Relaxed point defects in InHf3N2 (P63/mmc)

Each is one defect in a periodic cell, named by the atoms that it adds and removes. Nearby atoms may have rearranged, and its site needn't be the most stable one. Unless it was free, the lattice is the bulk crystal's, which may come from another functional.

Si in place of one N atom (Hf54In18N35Si), relaxed in PBEsol:
108
Lattice="-9.5564 0 0 4.7782 -8.2761 0 0 0 20.0675" pbc="T T T"
Hf -4.775 -8.274 0.008
Hf -1.592 -8.274 0.014
Hf 1.597 -8.274 0.013
Hf -6.368 -5.516 0.008
Hf -3.183 -5.516 0.008
Hf 0.003 -5.513 0.012
Hf -4.775 -2.759 0.014
Hf -1.588 -2.758 0.012
Hf 1.593 -2.758 0.012
N -3.185 -7.354 1.303
N 0.003 -7.353 1.306
N 3.19 -7.354 1.304
N -4.776 -4.598 1.303
N -1.591 -4.597 1.305
N 1.596 -4.597 1.305
N -6.37 -1.839 1.307
N -3.181 -1.838 1.306
N 0.003 -1.837 1.305
Hf -4.775 -6.435 2.572
Hf -1.592 -6.436 2.572
Hf 1.597 -6.436 2.572
Hf -6.367 -3.678 2.572
Hf -3.184 -3.678 2.572
Hf 0.002 -3.677 2.573
Hf -7.962 -0.916 2.572
Hf -4.776 -0.918 2.57
Hf -1.59 -0.916 2.572
In -4.776 -8.272 5.008
In -6.366 -5.518 5.008
In -3.186 -5.518 5.008
In 0.001 -5.516 4.993
In -7.962 -2.758 4.993
In -4.776 -2.756 5.004
In -1.591 -2.758 4.993
In -6.368 0 5.004
In -3.186 0 5.004
Hf -1.587 -6.431 7.43
Hf 1.591 -6.431 7.431
Hf -6.374 -3.676 7.43
Hf -3.177 -3.676 7.43
Hf 0.002 -3.677 7.415
Hf -7.963 -0.924 7.43
Hf -4.777 -0.919 7.449
Hf -1.588 -0.924 7.431
Hf -4.775 -6.435 7.476
N -3.155 -7.372 8.692
N 0.002 -7.357 8.709
N 3.159 -7.372 8.691
N -4.776 -4.564 8.692
N -1.568 -4.584 8.689
N 1.572 -4.584 8.687
N 0.001 -1.864 8.687
N -6.368 -1.837 8.708
N -3.184 -1.837 8.709
Hf -3.126 -5.483 9.961
Hf 0.002 -5.52 10.017
Hf 3.13 -5.482 9.961
Hf -7.959 -2.756 10.016
Hf -4.776 -2.756 10.012
Hf -1.594 -2.755 10.017
Hf 0.003 -0.066 9.961
Hf -6.368 0 10.012
Hf -3.185 0 10.014
N -1.548 -6.432 11.313
N 1.553 -6.431 11.313
N 0.002 -3.677 11.327
N -6.394 -3.642 11.313
N -3.159 -3.643 11.313
N -7.944 -0.957 11.313
N -1.608 -0.957 11.313
N -4.776 -0.919 11.306
Si -4.776 -6.436 11.55
Hf 0.003 -7.381 12.629
Hf -1.59 -4.596 12.595
Hf 1.594 -4.597 12.595
Hf -6.347 -1.825 12.629
Hf -3.205 -1.824 12.629
Hf 0.002 -1.839 12.595
Hf -2.966 -7.482 12.678
Hf 2.969 -7.481 12.679
Hf -4.777 -4.345 12.678
In -3.18 -5.514 15.062
In 0.003 -5.514 15.059
In 3.185 -5.514 15.063
In -7.963 -2.758 15.059
In -1.588 -2.758 15.059
In -4.776 -2.718 15.134
In -6.334 -0.018 15.134
In -3.217 -0.018 15.134
In 0.002 -0.002 15.063
Hf -3.188 -7.353 17.511
Hf 3.193 -7.352 17.51
Hf 0.003 -7.346 17.533
Hf -4.776 -4.602 17.511
Hf -1.59 -4.596 17.512
Hf 1.595 -4.596 17.512
Hf -6.376 -1.842 17.533
Hf -3.175 -1.842 17.533
Hf 0.003 -1.838 17.512
N -4.775 -6.435 18.785
N -1.594 -6.433 18.785
N 1.599 -6.433 18.785
N -6.368 -3.681 18.785
N -3.183 -3.681 18.785
N 0.003 -3.677 18.784
N -7.965 -0.916 18.785
N -4.776 -0.918 18.785
N -1.586 -0.916 18.785
